Relaxed point defects in Sn2Co6N (Fm-3m)

Each is one defect in a periodic cell, named by the atoms that it adds and removes. Nearby atoms may have rearranged, and its site needn't be the most stable one. Unless it was free, the lattice is the bulk crystal's, which may come from another functional.

One interstitial H atom (Co36HN6Sn12, net moment 29.2 μB), relaxed in r2SCAN with the lattice free:
55
Lattice="3.7527 3.755 7.5073 7.5073 -3.755 3.7527 3.7508 7.5061 -3.7508" pbc="T T T"
N 3.757 7.51 -3.738
Sn 5.635 5.635 -1.875
Co 3.76 1.878 0.003
N 3.759 3.757 -0.01
Co 5.638 3.757 0.001
Co 9.384 3.755 0.003
Co 3.76 5.637 0.002
Co 7.51 5.627 0.003
Co 5.631 7.512 0.003
Co 3.758 0.005 1.875
Co 7.514 0.001 1.88
Sn 1.876 1.875 1.872
Sn 5.641 1.875 1.872
Sn 9.388 1.878 1.879
Co 3.758 3.758 1.87
Co 7.512 3.757 1.875
Co 11.264 3.754 1.887
Sn 5.639 5.638 1.874
Sn 9.388 5.635 1.879
Co 7.511 7.512 1.882
Co 7.512 -1.872 3.752
N 3.76 -0.007 3.754
Co 5.639 0.005 3.756
Co 9.387 0.004 3.755
Co 3.759 1.873 3.754
Co 7.511 1.878 3.753
H 3.759 3.758 3.755
Co 5.643 3.758 3.755
N 7.523 3.757 3.755
Co 9.396 3.758 3.755
Co 7.511 5.637 3.754
Co 11.264 5.63 3.758
Co 5.637 7.51 3.757
Co 9.379 7.509 3.757
N 11.252 7.51 3.757
Co 7.508 9.385 3.757
Co 7.514 0.002 5.629
Sn 5.641 1.875 5.637
Sn 9.383 1.886 5.625
Co 3.759 3.758 5.64
Co 7.511 3.759 5.634
Co 11.264 3.755 5.63
Sn 5.641 5.641 5.638
Sn 9.387 5.633 5.633
Sn 13.136 5.629 5.638
Co 7.512 7.513 5.625
Co 11.263 7.51 5.637
Co 9.381 0.003 7.508
Co 7.514 1.883 7.509
Co 11.265 1.887 7.509
Co 5.638 3.757 7.507
Co 9.386 3.756 7.507
N 11.265 3.768 7.509
Co 11.265 5.64 7.509
Sn 9.383 1.885 9.39
